Relaxed surfaces of TiW3 (Immm)

Miller indices refer to the conventional cell with roughly a = 3.2 Å, b = 4.5 Å, c = 9.1 Å. A slab's termination, or an adsorbate's site, needn't be the most stable one. Unless it was free, the lattice is the bulk crystal's, which may come from another functional.

A (112) slab with OH added as an adsorbate (HOTi8W24), relaxed in RPBE with the first 16 atoms held:
34
Lattice="-4.3692 5.4306 0 -6.2637 -5.4306 0 0 0 21.5651" pbc="T T F"
Ti -7.203 -3.392 6.136
Ti -6.255 2.038 6.136
W -4.378 -2.035 6.216
W -6.686 -0.674 6.226
W -1.37 -0.674 6.226
W -3.431 3.395 6.216
W -9.077 0.647 6.257
W -3.76 0.647 6.257
W -6.256 -5.414 8.378
W -5.713 -2.715 8.411
Ti -8.166 -1.373 8.392
Ti -2.849 -1.373 8.392
W -5.309 0.017 8.378
W -7.69 1.349 8.404
W -2.374 1.349 8.404
W -4.765 2.715 8.411
W -7.224 -3.395 10.653
W -4.296 -2.027 10.689
W -6.683 -0.691 10.692
W -1.359 -0.699 10.674
Ti -9.141 0.698 10.673
Ti -3.825 0.691 10.681
W -6.273 2.046 10.652
W -3.351 3.403 10.656
W -8.24 -1.339 12.811
W -2.858 -1.336 12.846
W -7.594 1.299 12.842
W -2.293 1.353 12.836
W -4.368 5.416 12.838
W -5.352 0.021 12.856
Ti -4.818 2.699 12.924
Ti -5.802 -2.741 12.977
O -4.605 -1.504 14.27
H -4.561 -1.343 15.227

A (112) slab with OH added as an adsorbate (HOTi8W24), relaxed in RPBE with the first 16 atoms held:
34
Lattice="-4.3692 5.4306 0 -6.2637 -5.4306 0 0 0 21.5651" pbc="T T F"
Ti -7.203 -3.392 6.136
Ti -6.255 2.038 6.136
W -4.378 -2.035 6.216
W -6.686 -0.674 6.226
W -1.37 -0.674 6.226
W -3.431 3.395 6.216
W -9.077 0.647 6.257
W -3.76 0.647 6.257
W -6.256 -5.414 8.378
W -5.713 -2.715 8.411
Ti -8.166 -1.373 8.392
Ti -2.849 -1.373 8.392
W -5.309 0.017 8.378
W -7.69 1.349 8.404
W -2.374 1.349 8.404
W -4.765 2.715 8.411
W -6.274 2.038 10.648
W -7.228 -3.392 10.679
W -4.294 -2.03 10.658
W -6.675 -0.696 10.696
W -1.366 -0.692 10.685
Ti -9.137 0.699 10.666
Ti -3.826 0.686 10.657
W -3.344 3.402 10.662
W -8.211 -1.271 12.843
W -2.891 -1.315 12.812
W -10.556 -0.065 12.813
W -5.258 0.008 12.828
W -7.601 1.349 12.851
W -2.301 1.316 12.897
Ti -4.771 2.699 12.903
Ti -5.698 -2.696 12.983
O -7.428 -2.769 14.266
H -7.566 -2.715 15.226

A (112) slab with OH added as an adsorbate (HOTi8W24), relaxed in RPBE with the first 16 atoms held:
34
Lattice="-4.3692 5.4306 0 -6.2637 -5.4306 0 0 0 21.5651" pbc="T T F"
Ti -7.203 -3.392 6.136
Ti -6.255 2.038 6.136
W -4.378 -2.035 6.216
W -6.686 -0.674 6.226
W -1.37 -0.674 6.226
W -3.431 3.395 6.216
W -9.077 0.647 6.257
W -3.76 0.647 6.257
W -6.256 -5.414 8.378
W -5.713 -2.715 8.411
Ti -8.166 -1.373 8.392
Ti -2.849 -1.373 8.392
W -5.309 0.017 8.378
W -7.69 1.349 8.404
W -2.374 1.349 8.404
W -4.765 2.715 8.411
W -7.226 -3.389 10.652
W -4.298 -2.025 10.69
W -6.684 -0.696 10.682
W -1.369 -0.684 10.679
Ti -9.144 0.698 10.677
Ti -3.824 0.692 10.672
W -6.28 2.039 10.658
W -3.354 3.405 10.657
W -8.231 -1.319 12.807
W -2.898 -1.283 12.85
W -5.336 0.057 12.822
W -4.372 5.427 12.828
W -7.611 1.304 12.874
W -2.312 1.338 12.858
Ti -4.792 2.724 12.911
Ti -5.778 -2.731 12.983
O -4.062 -2.635 14.269
H -3.917 -2.67 15.228

A (010) slab with OH added as an adsorbate (HOTi8W24), relaxed in RPBE with the first 16 atoms held:
34
Lattice="6.3744 0 0 0 9.0923 0 0 0 21.4867" pbc="T T F"
Ti 1.594 4.546 6.092
Ti 4.781 4.546 6.092
W 1.594 0 6.191
W 4.781 0 6.191
W 0 2.174 6.222
W 3.187 2.174 6.222
W 0 6.919 6.222
W 3.187 6.919 6.222
W 0 4.546 8.317
W 3.187 4.546 8.317
Ti 0 0 8.408
Ti 3.187 0 8.408
W 1.594 2.304 8.354
W 4.781 2.304 8.354
W 1.594 6.788 8.354
W 4.781 6.788 8.354
W 0.002 2.24 10.638
W 3.184 2.24 10.638
Ti 1.593 4.544 10.564
Ti 4.78 4.546 10.572
W 3.189 6.851 10.637
W 6.372 6.851 10.637
W 1.594 9.09 10.686
W 4.781 9.091 10.663
W 4.781 2.377 12.742
W 1.593 6.655 12.746
W 1.593 2.399 12.797
W 0.012 4.536 12.792
W 3.174 4.536 12.792
W 4.781 6.743 12.772
Ti 3.225 0.009 12.938
Ti 6.336 0.009 12.938
O 1.593 0.639 14.191
H 1.593 0.806 15.149

A (010) slab with OH added as an adsorbate (HOTi8W24), relaxed in RPBE with the first 16 atoms held:
34
Lattice="6.3744 0 0 0 9.0923 0 0 0 21.4867" pbc="T T F"
Ti 1.594 4.546 6.092
Ti 4.781 4.546 6.092
W 1.594 0 6.191
W 4.781 0 6.191
W 0 2.174 6.222
W 3.187 2.174 6.222
W 0 6.919 6.222
W 3.187 6.919 6.222
W 0 4.546 8.317
W 3.187 4.546 8.317
Ti 0 0 8.408
Ti 3.187 0 8.408
W 1.594 2.304 8.354
W 4.781 2.304 8.354
W 1.594 6.788 8.354
W 4.781 6.788 8.354
W 4.78 0 10.641
W 0.001 2.24 10.641
W 3.186 2.241 10.641
Ti 1.593 4.546 10.575
Ti 4.781 4.546 10.58
W 0.001 6.852 10.641
W 3.186 6.852 10.641
W 1.593 0 10.676
W 1.593 2.402 12.793
W 4.78 2.356 12.768
W 0.026 4.546 12.79
W 3.16 4.546 12.79
W 1.593 6.691 12.793
W 4.78 6.736 12.768
Ti 3.258 0 12.912
Ti 6.302 0 12.911
O 1.593 0 14.177
H 1.593 0 15.15
